Crystal record: Cr3C2F (P-4m2)

Cr3C2F was derived from Ti3C2F (P-4m2; itself a randomly generated crystal) by replacing Ti by Cr.

How was it computed?
Structure relaxed by PBEsol in a DFT program. Also run on that structure: r2SCAN. Relaxed separately: the machine-learned potential PET-OMat-S.

Computing times, on virtual CPUs of a shared Intel Xeon (Granite Rapids) server
Method | k-points | One run
PBEsol | 12×12×5 | 2 min on 1 CPU
r2SCAN | 12×12×5 | 2.3 min on 1 CPU
PET-OMat-S | n/a | under 1 s on 1 CPU
One run is the wall time to compute the 6-atom cell from scratch, at fixed geometry with those k-points, plus any analysis of its bands, orbitals and charges, which differs between methods.

A machine-learned potential finds that this structure, once disturbed, distorts and gains at least 5 meV per atom. The density of states is a broadened average over interpolated bands, and can be 20% or more from the value at the Fermi level itself. Bulk Cr3C2F was computed with parallel spins. At its relaxed geometry under PBEsol, the lower of two antiparallel starts ends within 15 meV per magnetic atom, so the true order is left open.

Where are the atoms?
The crystal is tetragonal (P-4m2). Its primitive cell in POSCAR format:
Cr3C2F
1.0
2.6672 0 0
0 2.6672 0
0 0 7.9028
C F Cr
2 1 3
Direct
0.5 0 0.686
0 0.5 0.314
0 0 0
0.5 0 0.2202
0 0 0.5
0 0.5 0.7798

What does the calculation predict?
Property | Method and value
Spin moment per atom (μB) | r2SCAN gives 0.76
Volume per atom (Å³) | PET-OMat-S gives 11.26
Bulk modulus (GPa) | PET-OMat-S gives 108
Density of states at E_F (states/eV per atom) | r2SCAN gives 0.42

What is known of its stability?
At 0 K, PET-OMat-S finds no imaginary vibration in a supercell of 24 atoms.